Relaxed structures from a DFT study of an N vacancy near the interface of Si2N2O on Si(001)

They can include metastable forms and reference structures, such as a clean host or a free molecule. Learned potentials proposed many of the starting structures, and made any amorphous part.

A periodic cell (H8N49O25Si161, charge -1), relaxed in r2SCAN:
243
Lattice="11.5491 0 0 0 11.5491 0 -0.0578 0.2343 28.0609" pbc="T T T"
O 7.167 7.521 0.04
N 11.338 0.192 0.198
N 3.536 3.269 0.415
Si 9.535 3.934 0.712
Si 6.554 11.51 0.69
Si 1.396 0.346 0.918
Si 5.12 3.71 0.949
Si 5.775 7.671 0.912
Si 10.392 7.838 0.896
Si 1.272 7.874 0.944
Si 9.712 0.091 1.019
Si 2.127 4.087 1.107
Si 5.836 1.829 2.134
Si 9.615 5.907 2.05
Si 5.958 9.679 2.126
Si 1.889 9.854 2.089
Si 9.551 2.083 2.246
Si 5.582 5.726 2.215
Si 9.746 9.673 2.297
Si 1.683 2.145 2.388
Si 1.925 6.033 2.351
Si 7.649 5.833 3.445
Si 3.897 9.789 3.404
Si 3.806 1.939 3.486
Si 7.652 2.01 3.6
Si 11.469 5.812 3.575
Si 7.779 9.654 3.599
Si 0.081 9.782 3.649
Si 11.38 2.068 3.736
Si 3.814 5.949 3.704
Si 3.824 0.078 4.9
Si 7.696 0.061 4.932
Si 3.827 3.901 4.875
Si 7.679 3.961 4.899
Si 7.681 7.723 4.916
Si 11.533 7.786 4.92
Si 3.867 7.917 4.926
Si 11.511 0.111 5.026
Si 11.471 3.981 5.033
Si 5.744 3.958 6.247
Si 1.922 0.097 6.307
Si 5.753 0.093 6.268
Si 9.579 0.072 6.347
Si 1.919 3.917 6.268
Si 9.546 3.957 6.338
Si 1.923 7.803 6.276
Si 5.771 7.819 6.306
Si 9.604 7.766 6.3
Si 5.758 2.037 7.616
Si 1.939 5.844 7.614
Si 5.736 5.858 7.64
Si 1.917 2.023 7.656
Si 9.58 2.02 7.672
Si 9.588 5.858 7.694
Si 1.898 9.716 7.657
Si 5.764 9.745 7.664
Si 9.579 9.693 7.686
Si 3.843 2.046 8.995
Si 7.655 2.026 9.017
Si 11.527 2.018 9
Si 0.012 5.816 8.985
Si 3.823 5.832 9.016
Si 7.65 5.849 9.03
Si -0.018 9.703 9.021
Si 3.83 9.73 9.018
Si 7.659 9.736 9.053
Si 0.006 7.735 10.325
Si 3.826 7.769 10.331
Si -0.017 0.106 10.359
Si 3.835 0.142 10.36
Si 7.66 0.133 10.404
Si -0.005 3.913 10.4
Si 3.816 3.921 10.42
Si 7.661 3.918 10.416
Si 7.645 7.78 10.36
Si 9.614 7.739 11.637
Si 9.615 0.113 11.718
Si 1.913 0.175 11.717
Si 5.72 7.738 11.709
Si 1.919 7.769 11.695
Si 5.725 0.138 11.766
Si 1.894 3.908 11.816
Si 5.733 3.892 11.792
Si 9.612 3.903 11.762
Si 9.624 9.667 12.945
Si 1.905 9.755 12.949
Si 5.692 9.69 12.986
Si 5.746 5.825 13.113
Si 1.924 5.879 13.115
Si 9.578 5.867 13.057
Si 5.72 2.016 13.249
Si 9.659 1.983 13.167
Si 1.891 2.003 13.259
Si 7.667 9.555 14.202
Si 3.768 9.712 14.338
Si 0.001 9.835 14.275
Si 11.495 5.993 14.388
Si 7.737 1.934 14.511
Si 3.852 5.804 14.508
Si 7.677 5.778 14.462
Si 3.792 1.988 14.705
Si 11.514 2.041 14.681
Si 7.658 11.374 15.599
Si 3.77 7.811 15.707
Si 7.599 7.753 15.717
Si -0.02 8.003 15.656
Si -0.001 4.182 15.839
Si 7.824 3.878 15.881
Si 3.796 11.449 15.918
Si 11.441 11.501 15.938
Si 3.815 4 16.083
Si 9.557 8.221 16.892
Si 5.845 10.688 16.901
Si 5.649 8.167 17.038
Si 1.85 7.862 17.074
Si 5.911 3.641 17.21
Si 9.371 11.121 17.164
Si 9.73 4.412 17.302
Si 1.798 4.611 17.314
Si 1.823 11.105 17.264
O 9.302 0.99 18.026
N 1.663 6.28 17.99
N 1.892 9.449 17.973
N 9.104 9.588 18.035
N 6.092 2.176 18.256
H 10.065 3.345 18.266
Si 9.749 6.574 18.441
O 5.308 7.218 18.376
O 1.508 3.443 18.456
N 1.9 0.604 18.649
N 6.373 4.669 18.585
Si 6.139 0.482 18.738
N 8.243 7.162 19.059
Si 1.727 2.171 19.431
Si 5.505 5.921 19.356
Si 8.862 1.432 19.513
Si 6.678 3.246 19.49
Si 8.296 8.853 19.459
Si 1.083 6.527 19.64
N 10.992 7.024 19.628
N 4.834 11.184 19.608
Si 1.619 9.458 19.68
Si 3.285 0.286 19.766
N 7.483 0.478 19.889
N 4.114 5.032 19.865
H 7.879 6.677 19.873
O 6.82 9.397 19.915
N 3.376 1.993 19.968
N 8.272 3.001 19.971
O 0.041 9.642 20.012
N 2.074 7.891 20.253
O 10.13 1.135 20.476
Si 4.141 3.345 20.642
N 1.335 5.246 20.689
Si 10.821 8.381 20.71
Si 5.517 10.009 20.747
N 2.477 10.589 20.686
O 5.739 3.094 20.826
O 6.251 6.431 20.758
N 0.822 2.452 20.944
N 9.21 8.79 20.924
Si 3.001 5.394 21.087
N 4.742 8.569 21.354
Si 7.473 0.344 21.612
Si 10.871 2.031 21.623
Si 8.452 3.253 21.694
Si 3.095 8.085 21.662
O 10.063 3.457 21.808
Si 1.35 3.88 21.792
N 3.077 3.856 21.833
Si 5.909 7.41 22.038
N 6.001 11.144 21.997
H 7.718 4.439 22.114
O 11.487 8.16 22.173
N 3.13 6.525 22.3
N 8.69 10.973 22.337
Si 2.397 10.64 22.399
N 8.041 1.768 22.505
Si 8.655 9.289 22.466
N 7.156 8.435 22.7
O 3.585 11.608 22.819
N 2.563 9.062 22.941
O 1.122 11.274 23.108
Si 5.104 0.321 23.245
N 10.788 1.366 23.237
Si 9.145 0.697 23.419
N 5.07 2.042 23.368
H 5.953 2.538 23.407
N 0.801 4.308 23.38
N 5.411 6.314 23.356
Si 11.043 8.085 23.737
H 6.846 8.608 23.656
Si 3.778 5.992 23.8
O 7.929 6.037 23.868
N 9.676 9.126 23.901
Si 0.853 1.066 23.986
N 2.142 2.22 24.002
N 10.474 6.51 23.967
Si 3.8 2.656 24.322
Si 11.317 5.123 24.396
N 3.487 4.419 24.465
Si 6.492 5.949 24.584
Si 2.385 8.566 24.575
Si 1.845 3.881 24.778
O 3.259 7.168 24.849
N 5.448 11.38 24.834
Si 9.172 5.924 24.861
N 0.75 8.224 24.875
N 8.514 11.575 24.912
N 9.882 4.354 25.029
H 5.644 10.427 25.104
O 6.533 4.471 25.25
Si 9.166 10.026 25.28
O 0.647 0.582 25.526
H 2.955 9.598 25.453
N 0.865 5.44 25.738
O 6.322 7.141 25.693
N 4.138 2.093 25.971
O 7.986 9.186 26.044
Si 5.44 1.006 26.079
N 6.893 1.971 26.151
N 9.845 1.72 26.323
O 8.76 6.644 26.263
O 10.356 10.464 26.311
Si 8.287 0.993 26.383
N 1.668 3.201 26.395
Si 0.442 7.264 26.381
Si 9.809 3.422 26.452
Si 11 0.424 26.572
Si 6.905 3.633 26.616
Si 7.572 7.711 26.567
Si 2.964 2.401 27.182
Si 0.843 4.45 27.231
N 8.41 3.864 27.369
N 1.829 7.73 27.405
Si 3.348 6.88 27.492
O 5.465 11.693 27.472
O 5.832 4.235 27.624
N 10.831 4.005 27.693
O 2.448 0.968 27.82
H 9.538 8.442 27.787
N 8.157 0.3 28.021
O 4.42 8.071 27.968

A periodic cell (H8N49O25Si161, net moment 1 μB), relaxed in r2SCAN:
243
Lattice="11.5491 0 0 0 11.5491 0 -0.0578 0.2343 28.0609" pbc="T T T"
O 7.181 7.521 0.038
N 11.321 0.205 0.191
N 3.519 3.302 0.377
Si 9.529 3.931 0.718
Si 6.547 11.516 0.696
Si 1.376 0.381 0.904
Si 5.11 3.712 0.936
Si 5.788 7.668 0.92
Si 9.698 0.12 1.009
Si 1.228 7.905 1.023
Si 2.114 4.085 1.114
Si 10.346 7.87 1.07
Si 5.823 1.835 2.131
Si 9.599 5.879 2.106
Si 5.951 9.682 2.128
Si 1.877 9.897 2.11
Si 5.58 5.721 2.217
Si 9.537 2.094 2.26
Si 9.717 9.741 2.341
Si 1.68 2.15 2.399
Si 1.924 6.03 2.365
Si 3.892 9.793 3.412
Si 3.803 1.942 3.492
Si 7.63 5.822 3.474
Si 7.634 2.016 3.606
Si 11.47 5.807 3.604
Si 7.748 9.66 3.625
Si 11.374 2.079 3.744
Si 3.817 5.949 3.711
Si 0.073 9.808 3.673
Si 3.819 0.082 4.907
Si 7.684 0.073 4.946
Si 3.823 3.901 4.883
Si 7.667 3.954 4.922
Si 7.673 7.721 4.931
Si 11.529 7.796 4.93
Si 3.861 7.919 4.931
Si 11.502 0.132 5.049
Si 11.471 3.979 5.057
Si 1.92 0.102 6.317
Si 5.743 0.095 6.28
Si 1.92 3.916 6.282
Si 5.734 3.957 6.262
Si 1.919 7.806 6.283
Si 5.761 7.821 6.315
Si 9.598 7.769 6.308
Si 9.568 0.08 6.36
Si 9.54 3.958 6.351
Si 5.75 2.037 7.629
Si 1.935 5.847 7.62
Si 5.729 5.86 7.649
Si 1.916 2.023 7.668
Si 9.573 2.023 7.686
Si 9.583 5.861 7.701
Si 1.894 9.719 7.663
Si 5.758 9.745 7.672
Si 9.574 9.697 7.692
Si 3.839 2.045 9.007
Si 7.648 2.028 9.026
Si 11.524 2.018 9.007
Si 0.008 5.816 8.989
Si 3.817 5.833 9.022
Si 7.645 5.85 9.035
Si 3.825 9.73 9.025
Si 11.527 9.704 9.025
Si 7.654 9.736 9.059
Si 0.003 7.736 10.327
Si 3.822 7.77 10.336
Si -0.019 0.106 10.363
Si 3.832 0.141 10.367
Si 7.656 0.133 10.408
Si -0.007 3.914 10.403
Si 3.812 3.922 10.425
Si 7.657 3.92 10.42
Si 7.641 7.78 10.364
Si 9.612 7.736 11.638
Si 9.612 0.111 11.719
Si 1.91 0.174 11.72
Si 5.717 7.737 11.712
Si 1.916 7.768 11.697
Si 5.723 0.137 11.769
Si 1.891 3.907 11.818
Si 5.73 3.892 11.794
Si 9.61 3.902 11.762
Si 9.622 9.665 12.943
Si 1.904 9.753 12.949
Si 5.69 9.689 12.986
Si 5.744 5.824 13.113
Si 1.922 5.877 13.115
Si 9.576 5.864 13.056
Si 5.718 2.016 13.249
Si 9.658 1.982 13.164
Si 1.889 2.002 13.258
Si 7.665 9.551 14.199
Si 3.766 9.71 14.336
Si -0.001 9.831 14.271
Si 11.494 5.987 14.386
Si 7.736 1.931 14.508
Si 3.851 5.799 14.506
Si 7.676 5.774 14.459
Si 3.791 1.987 14.702
Si 11.512 2.037 14.677
Si -0.019 7.997 15.648
Si 7.658 11.372 15.594
Si 7.599 7.749 15.712
Si 3.772 7.807 15.701
Si -0.001 4.174 15.835
Si 7.827 3.874 15.876
Si 3.797 11.45 15.913
Si 11.44 11.499 15.93
Si 3.816 3.996 16.08
Si 9.559 8.217 16.88
Si 5.845 10.683 16.891
Si 5.65 8.165 17.032
Si 1.852 7.858 17.061
Si 5.915 3.635 17.202
Si 9.374 11.118 17.154
Si 9.732 4.404 17.3
Si 1.799 4.602 17.307
Si 1.822 11.104 17.251
O 9.304 0.989 18.017
N 1.663 6.273 17.982
N 1.897 9.447 17.959
N 9.111 9.584 18.026
N 6.096 2.174 18.255
H 10.068 3.342 18.27
Si 9.746 6.569 18.427
O 5.308 7.216 18.374
O 1.51 3.446 18.465
N 1.899 0.599 18.644
N 6.38 4.664 18.578
Si 6.145 0.479 18.725
N 8.244 7.156 19.053
Si 5.507 5.913 19.34
Si 1.729 2.165 19.426
Si 8.303 8.848 19.442
Si 8.865 1.431 19.501
Si 6.682 3.245 19.486
Si 1.077 6.53 19.621
N 10.991 7.031 19.616
N 4.843 11.181 19.602
Si 3.291 0.279 19.748
Si 1.625 9.457 19.66
N 4.109 5.018 19.836
N 7.488 0.477 19.882
H 7.885 6.672 19.871
O 6.829 9.393 19.898
N 3.376 1.982 19.965
N 8.276 2.999 19.972
O 0.049 9.649 20
N 2.078 7.886 20.234
O 10.133 1.131 20.467
Si 4.139 3.339 20.621
N 1.319 5.26 20.692
Si 10.825 8.389 20.689
Si 5.528 10 20.725
N 2.488 10.581 20.671
O 5.736 3.097 20.823
O 6.247 6.407 20.754
N 9.215 8.792 20.913
N 0.823 2.457 20.951
Si 2.999 5.386 21.053
N 4.759 8.558 21.331
Si 7.481 0.339 21.599
Si 10.873 2.021 21.613
Si 3.117 8.066 21.623
Si 8.461 3.251 21.689
O 10.074 3.45 21.819
Si 1.336 3.899 21.777
N 3.062 3.851 21.808
Si 5.918 7.399 22.023
N 6.019 11.116 21.99
H 7.727 4.434 22.114
O 11.498 8.179 22.157
N 3.159 6.508 22.265
N 8.697 10.97 22.33
Si 2.416 10.617 22.377
N 8.05 1.764 22.501
Si 8.655 9.286 22.451
N 7.166 8.418 22.692
O 3.603 11.568 22.834
N 2.589 9.037 22.908
O 1.13 11.213 23.107
Si 5.127 0.269 23.247
N 10.805 1.343 23.224
Si 9.148 0.691 23.411
N 5.129 1.993 23.354
H 6.02 2.476 23.356
N 0.828 4.331 23.432
N 5.423 6.309 23.357
H 6.85 8.6 23.644
Si 11.046 8.113 23.711
Si 3.788 5.958 23.765
O 7.95 6.024 23.866
N 9.675 9.131 23.895
Si 0.853 1.008 23.961
N 2.196 2.133 23.953
N 10.508 6.532 23.969
Si 3.881 2.615 24.298
N 3.507 4.365 24.413
Si 11.369 5.181 24.468
Si 2.435 8.552 24.527
Si 1.902 3.705 24.638
Si 6.509 5.94 24.577
Si 9.198 5.929 24.846
O 3.221 7.111 24.815
N 0.771 8.299 24.846
N 5.45 11.356 24.851
N 8.515 11.576 24.908
N 9.932 4.373 25.043
H 5.589 10.401 25.148
O 6.54 4.462 25.239
Si 9.168 10.031 25.275
H 3.031 9.548 25.429
O 0.651 0.597 25.52
O 6.357 7.125 25.696
N 0.71 5.671 25.915
N 4.135 2.091 25.96
Si 5.436 0.994 26.089
O 8.009 9.19 26.066
N 6.884 1.968 26.153
N 9.841 1.728 26.31
N 1.648 3.308 26.309
O 8.822 6.674 26.253
Si 0.563 7.372 26.311
O 10.37 10.466 26.295
Si 8.283 0.997 26.376
Si 9.82 3.429 26.457
Si 10.996 0.432 26.562
Si 6.906 3.631 26.612
Si 7.598 7.709 26.567
Si 2.938 2.459 27.138
Si 0.832 4.508 27.24
N 8.413 3.874 27.361
N 1.779 7.803 27.459
O 5.448 11.693 27.485
O 5.828 4.238 27.613
Si 3.29 6.893 27.615
N 10.837 3.996 27.711
O 2.378 1.045 27.771
H 9.785 8.313 27.764
N 8.15 0.309 28.015
O 4.406 8.066 27.995

A periodic cell (H8N49O25Si161, charge +1), relaxed in r2SCAN:
243
Lattice="11.5491 0 0 0 11.5491 0 -0.0578 0.2343 28.0609" pbc="T T T"
O 4.517 7.812 0.025
O 7.254 7.545 0.097
N 11.325 0.208 0.182
N 3.514 3.267 0.382
Si 9.507 3.925 0.721
Si 6.546 11.509 0.684
Si 1.385 0.33 0.895
Si 5.105 3.695 0.946
Si 1.208 7.847 0.934
Si 9.7 0.113 0.999
Si 5.867 7.669 0.996
Si 10.35 7.823 1.033
Si 2.107 4.016 1.143
Si 5.825 1.817 2.127
Si 9.611 5.857 2.113
Si 1.893 9.832 2.06
Si 5.617 5.692 2.24
Si 5.974 9.695 2.151
Si 9.538 2.08 2.254
Si 1.974 5.99 2.334
Si 9.73 9.711 2.293
Si 1.679 2.082 2.409
Si 3.896 9.767 3.398
Si 3.81 1.919 3.494
Si 7.654 5.8 3.499
Si 7.639 2 3.603
Si 11.498 5.805 3.591
Si 7.781 9.647 3.623
Si 0.086 9.77 3.633
Si 11.371 2.059 3.743
Si 3.842 5.924 3.719
Si 3.82 0.055 4.9
Si 7.705 0.058 4.943
Si 3.832 3.877 4.887
Si 7.684 3.929 4.932
Si 7.686 7.711 4.934
Si 11.537 7.782 4.925
Si 3.868 7.902 4.926
Si 11.509 0.098 5.024
Si 11.492 3.967 5.043
Si 1.921 0.081 6.307
Si 5.753 0.071 6.267
Si 1.93 3.898 6.283
Si 5.744 3.938 6.263
Si 9.562 3.943 6.348
Si 1.926 7.793 6.28
Si 5.768 7.807 6.312
Si 9.61 7.756 6.309
Si 9.585 0.061 6.356
Si 5.757 2.015 7.621
Si 1.941 5.833 7.617
Si 5.735 5.845 7.644
Si 1.919 2.003 7.663
Si 9.593 2.007 7.681
Si 9.593 5.847 7.697
Si 1.899 9.705 7.661
Si 5.763 9.731 7.668
Si 9.582 9.683 7.693
Si -0.015 2.005 9.01
Si 3.845 2.028 9
Si 7.658 2.013 9.014
Si 0.015 5.806 8.988
Si 3.823 5.822 9.018
Si 7.651 5.838 9.028
Si -0.015 9.694 9.026
Si 3.83 9.72 9.022
Si 7.659 9.725 9.054
Si 0.008 7.725 10.325
Si 3.826 7.76 10.332
Si -0.014 0.095 10.367
Si 3.836 0.13 10.366
Si 7.661 0.123 10.402
Si -0.002 3.905 10.402
Si 3.817 3.909 10.418
Si 7.66 3.907 10.41
Si 7.644 7.768 10.357
Si 9.613 7.73 11.631
Si 9.613 0.105 11.718
Si 1.915 0.166 11.722
Si 5.721 7.729 11.706
Si 1.92 7.761 11.694
Si 5.729 0.131 11.766
Si 1.896 3.901 11.815
Si 5.735 3.885 11.788
Si 9.61 3.895 11.756
Si 1.906 9.744 12.95
Si 9.621 9.657 12.938
Si 9.573 5.859 13.049
Si 5.696 9.681 12.981
Si 5.747 5.817 13.109
Si 1.924 5.873 13.112
Si 5.722 2.012 13.245
Si 9.654 1.98 13.161
Si 1.892 1.998 13.257
Si 7.667 9.545 14.199
Si 3.774 9.702 14.331
Si -0.004 9.827 14.265
Si 11.49 5.986 14.376
Si 7.735 1.933 14.511
Si 3.853 5.801 14.504
Si 7.677 5.774 14.459
Si 3.794 1.989 14.698
Si 11.51 2.038 14.669
Si -0.03 7.993 15.642
Si 7.66 11.369 15.589
Si 7.595 7.747 15.718
Si 3.777 7.805 15.708
Si -0.009 4.177 15.827
Si 7.825 3.88 15.881
Si 3.802 11.449 15.899
Si 11.432 11.501 15.918
Si 3.814 4.001 16.078
Si 9.554 8.216 16.889
Si 5.847 10.689 16.887
Si 1.842 7.864 17.046
Si 5.649 8.171 17.047
Si 5.911 3.663 17.209
Si 1.82 11.115 17.221
Si 9.371 11.12 17.155
Si 9.731 4.406 17.304
Si 1.79 4.615 17.29
N 1.878 9.459 17.943
O 9.304 0.998 18.011
N 1.656 6.282 17.978
N 9.109 9.587 18.038
N 6.096 2.195 18.258
H 10.074 3.345 18.274
Si 9.737 6.57 18.438
O 5.317 7.249 18.415
O 1.493 3.477 18.466
N 1.916 0.635 18.599
N 6.365 4.687 18.6
Si 6.152 0.499 18.711
N 8.237 7.156 19.079
Si 1.727 2.185 19.399
Si 5.51 5.942 19.374
Si 8.863 1.448 19.49
Si 6.675 3.261 19.493
Si 8.304 8.852 19.452
Si 1.071 6.532 19.611
N 10.987 7.034 19.631
Si 1.609 9.47 19.635
N 4.845 11.206 19.591
Si 3.297 0.316 19.704
N 7.49 0.491 19.876
N 4.107 5.058 19.879
H 7.904 6.679 19.912
O 6.835 9.407 19.919
N 3.371 2.017 19.954
N 8.272 3.013 19.975
O 0.044 9.652 20.02
N 2.073 7.9 20.224
O 10.126 1.139 20.464
Si 4.135 3.366 20.631
N 2.473 10.62 20.619
N 1.316 5.271 20.7
Si 10.823 8.388 20.707
Si 5.527 10.031 20.716
O 5.731 3.113 20.832
O 6.226 6.42 20.821
N 0.823 2.453 20.936
N 9.211 8.787 20.932
Si 2.985 5.409 21.085
N 4.749 8.588 21.332
Si 7.485 0.354 21.59
Si 10.871 2.026 21.603
Si 3.111 8.09 21.592
Si 8.461 3.262 21.688
O 10.076 3.457 21.819
Si 1.333 3.89 21.758
N 3.061 3.871 21.836
N 6.017 11.146 21.983
H 7.739 4.449 22.13
Si 5.896 7.447 22.058
O 11.499 8.19 22.185
N 3.104 6.552 22.305
Si 2.417 10.7 22.304
N 8.695 10.98 22.33
N 8.048 1.776 22.503
Si 8.647 9.3 22.457
N 7.15 8.449 22.725
N 2.605 9.114 22.849
O 3.597 11.655 22.756
O 1.147 11.22 23.12
Si 5.118 0.329 23.214
N 10.803 1.347 23.218
Si 9.141 0.701 23.409
N 5.109 2.053 23.357
H 6.002 2.532 23.393
N 0.793 4.295 23.403
N 5.336 6.43 23.469
Si 11.014 8.107 23.729
H 6.853 8.634 23.682
Si 3.717 5.977 23.791
O 7.888 6.065 23.905
N 9.661 9.136 23.91
Si 0.843 1.024 23.961
N 2.179 2.154 23.966
N 10.479 6.525 23.956
Si 3.85 2.641 24.311
Si 11.294 5.13 24.39
Si 2.362 8.778 24.444
N 3.442 4.413 24.466
Si 6.458 5.974 24.642
Si 1.842 3.715 24.674
N 5.415 11.381 24.815
Si 9.163 5.951 24.852
O 2.935 7.142 24.906
N 0.762 8.302 24.861
N 8.501 11.584 24.907
N 9.876 4.376 25.027
H 5.684 10.443 25.071
O 6.488 4.471 25.243
Si 9.153 10.043 25.284
H 3.006 9.704 25.377
O 0.643 0.585 25.512
N 0.746 5.548 25.82
O 6.344 7.117 25.801
Si 1.382 7.094 25.919
N 4.128 2.097 25.959
Si 5.43 0.998 26.075
N 6.875 1.974 26.143
O 7.992 9.202 26.074
N 9.834 1.736 26.305
N 1.627 3.244 26.337
O 8.844 6.704 26.262
O 10.358 10.474 26.297
Si 8.274 1.004 26.374
Si 9.785 3.434 26.448
Si 10.99 0.438 26.56
Si 6.877 3.634 26.612
Si 7.613 7.725 26.611
Si 2.937 2.416 27.152
Si 0.821 4.447 27.261
N 8.387 3.883 27.356
N 1.873 7.643 27.428
O 5.457 11.681 27.46
O 5.8 4.239 27.612
N 10.804 4.027 27.687
H 9.94 8.197 27.667
O 2.4 0.989 27.77
N 8.149 0.312 28.006
Si 3.347 6.824 28.055

A periodic cell (H8N49O25Si161, net moment 1 μB), relaxed in r2SCAN:
243
Lattice="11.5491 0 0 0 11.5491 0 -0.0578 0.2343 28.0609" pbc="T T T"
O 7.266 7.538 0.1
N 11.325 0.214 0.187
N 3.519 3.249 0.391
Si 9.513 3.944 0.723
Si 6.546 11.514 0.693
Si 1.39 0.323 0.904
Si 1.201 7.826 0.934
Si 9.7 0.118 1.008
Si 5.103 3.7 0.952
Si 5.854 7.669 0.969
Si 10.349 7.847 1.032
Si 2.118 4.022 1.148
Si 5.826 1.821 2.134
Si 9.616 5.874 2.117
Si 5.961 9.69 2.142
Si 1.876 9.817 2.054
Si 5.6 5.705 2.233
Si 9.54 2.091 2.253
Si 1.996 6.017 2.295
Si 9.717 9.715 2.301
Si 1.682 2.085 2.407
Si 3.883 9.761 3.388
Si 3.809 1.921 3.501
Si 7.649 5.799 3.484
Si 7.641 2.005 3.605
Si 11.518 5.802 3.583
Si 7.765 9.654 3.622
Si 0.077 9.764 3.635
Si 11.373 2.06 3.742
Si 3.83 5.921 3.715
Si 3.816 0.048 4.897
Si 7.697 0.061 4.945
Si 3.827 3.881 4.893
Si 7.68 3.936 4.93
Si 7.681 7.709 4.926
Si 11.531 7.774 4.924
Si 3.863 7.897 4.924
Si 11.504 0.096 5.022
Si 11.484 3.97 5.04
Si 1.917 0.081 6.305
Si 5.746 0.074 6.268
Si 1.922 3.897 6.281
Si 5.741 3.937 6.264
Si 9.558 3.938 6.347
Si 1.922 7.79 6.277
Si 5.764 7.806 6.305
Si 9.605 7.758 6.302
Si 9.58 0.062 6.354
Si 5.753 2.015 7.623
Si 1.936 5.833 7.613
Si 5.731 5.846 7.64
Si 1.913 2.003 7.661
Si 9.585 2.006 7.683
Si 9.588 5.847 7.691
Si 1.895 9.703 7.657
Si 5.76 9.729 7.664
Si 9.575 9.682 7.689
Si 3.84 2.03 9
Si 7.653 2.01 9.019
Si 11.529 2.003 9.012
Si 0.009 5.806 8.985
Si 3.819 5.822 9.015
Si 7.648 5.837 9.024
Si 3.827 9.72 9.018
Si 11.528 9.694 9.023
Si 7.656 9.726 9.054
Si 0.004 7.726 10.324
Si 3.823 7.76 10.33
Si -0.017 0.093 10.367
Si 3.833 0.129 10.364
Si 7.656 0.12 10.406
Si -0.007 3.906 10.401
Si 3.812 3.911 10.418
Si 7.657 3.907 10.41
Si 7.642 7.767 10.355
Si 9.61 7.73 11.631
Si 9.61 0.103 11.718
Si 1.913 0.165 11.722
Si 5.719 7.728 11.704
Si 1.917 7.761 11.693
Si 5.725 0.13 11.766
Si 1.893 3.903 11.813
Si 5.731 3.885 11.786
Si 9.607 3.894 11.755
Si 1.905 9.745 12.95
Si 9.618 9.656 12.94
Si 9.57 5.859 13.049
Si 5.694 9.679 12.981
Si 5.744 5.817 13.109
Si 1.922 5.873 13.111
Si 5.719 2.011 13.244
Si 9.652 1.979 13.161
Si 1.889 1.999 13.255
Si 7.665 9.546 14.201
Si 3.772 9.701 14.333
Si -0.006 9.826 14.266
Si 11.489 5.986 14.376
Si 7.733 1.933 14.512
Si 3.851 5.801 14.505
Si 7.675 5.775 14.46
Si 3.792 1.991 14.698
Si 11.507 2.038 14.671
Si -0.032 7.993 15.644
Si 7.659 11.371 15.591
Si 7.594 7.747 15.72
Si 3.776 7.806 15.71
Si -0.009 4.176 15.828
Si 7.824 3.88 15.881
Si 3.8 11.45 15.899
Si 11.431 11.5 15.919
Si 3.814 4.001 16.079
Si 9.553 8.216 16.891
Si 5.845 10.691 16.888
Si 1.842 7.864 17.047
Si 5.648 8.172 17.049
Si 5.912 3.662 17.209
Si 1.82 11.115 17.221
Si 9.371 11.119 17.155
Si 9.731 4.409 17.303
Si 1.791 4.615 17.291
N 1.878 9.459 17.945
O 9.304 0.997 18.014
N 1.655 6.283 17.98
N 9.108 9.587 18.041
N 6.098 2.193 18.259
H 10.071 3.348 18.275
Si 9.738 6.571 18.442
O 5.317 7.248 18.417
O 1.493 3.477 18.466
N 1.916 0.635 18.6
N 6.368 4.686 18.601
Si 6.153 0.497 18.714
N 8.239 7.156 19.086
Si 1.728 2.185 19.399
Si 5.512 5.941 19.376
Si 8.864 1.446 19.493
Si 6.677 3.26 19.493
Si 8.305 8.853 19.457
Si 1.073 6.532 19.614
N 10.989 7.034 19.635
Si 1.61 9.47 19.638
N 4.846 11.205 19.596
Si 3.297 0.315 19.705
N 7.491 0.49 19.879
N 4.11 5.056 19.877
H 7.907 6.681 19.92
O 6.836 9.408 19.926
N 3.373 2.016 19.952
N 8.273 3.011 19.976
O 0.044 9.652 20.023
N 2.075 7.901 20.226
O 10.128 1.139 20.465
Si 4.138 3.364 20.631
N 2.473 10.621 20.621
N 1.32 5.269 20.7
Si 10.825 8.387 20.713
Si 5.528 10.033 20.722
O 5.733 3.112 20.832
O 6.226 6.422 20.823
N 0.825 2.452 20.935
N 9.213 8.788 20.936
Si 2.989 5.407 21.085
N 4.751 8.591 21.338
Si 7.487 0.354 21.595
Si 10.873 2.027 21.605
Si 3.112 8.091 21.596
Si 8.461 3.261 21.689
O 10.076 3.457 21.815
Si 1.338 3.887 21.762
N 3.065 3.869 21.833
N 6.017 11.15 21.987
H 7.74 4.449 22.127
Si 5.897 7.447 22.064
O 11.501 8.191 22.189
N 3.113 6.551 22.302
Si 2.416 10.702 22.308
N 8.698 10.981 22.333
N 8.05 1.776 22.504
Si 8.651 9.3 22.463
N 7.153 8.449 22.729
N 2.598 9.114 22.848
O 3.599 11.654 22.758
O 1.148 11.231 23.119
Si 5.118 0.334 23.219
N 10.803 1.35 23.219
Si 9.143 0.703 23.415
N 5.102 2.057 23.357
H 5.994 2.535 23.41
N 0.794 4.292 23.395
N 5.341 6.43 23.469
Si 11.018 8.102 23.736
H 6.87 8.614 23.694
Si 3.722 5.98 23.795
O 7.89 6.057 23.9
N 10.478 6.521 23.948
N 9.668 9.136 23.913
Si 0.845 1.033 23.967
N 2.173 2.165 23.969
Si 3.841 2.644 24.316
Si 11.295 5.126 24.381
Si 2.357 8.774 24.446
N 3.443 4.416 24.461
Si 6.463 5.976 24.646
Si 1.839 3.736 24.692
Si 9.165 5.946 24.849
N 5.421 11.385 24.817
O 2.941 7.148 24.888
N 0.765 8.285 24.867
N 8.505 11.585 24.909
N 9.879 4.373 25.021
H 5.692 10.447 25.073
O 6.487 4.474 25.247
Si 9.16 10.046 25.29
H 2.998 9.709 25.372
O 0.643 0.586 25.514
N 0.774 5.521 25.791
O 6.361 7.128 25.792
Si 1.406 7.075 25.928
N 4.128 2.095 25.959
Si 5.434 1.003 26.078
N 6.88 1.978 26.137
O 7.999 9.204 26.075
N 9.839 1.74 26.305
N 1.632 3.232 26.345
O 8.854 6.705 26.255
O 10.366 10.478 26.298
Si 8.278 1.008 26.38
Si 9.79 3.439 26.45
Si 10.993 0.443 26.569
Si 6.882 3.635 26.616
Si 7.626 7.726 26.618
Si 2.939 2.407 27.163
Si 0.837 4.442 27.27
N 8.392 3.889 27.354
N 1.873 7.622 27.436
O 5.461 11.689 27.463
O 5.804 4.228 27.618
N 10.808 4.044 27.68
H 9.897 8.22 27.676
O 2.402 0.976 27.771
N 8.151 0.318 28.008
Si 3.391 6.768 27.986
O 4.49 8.035 28.022
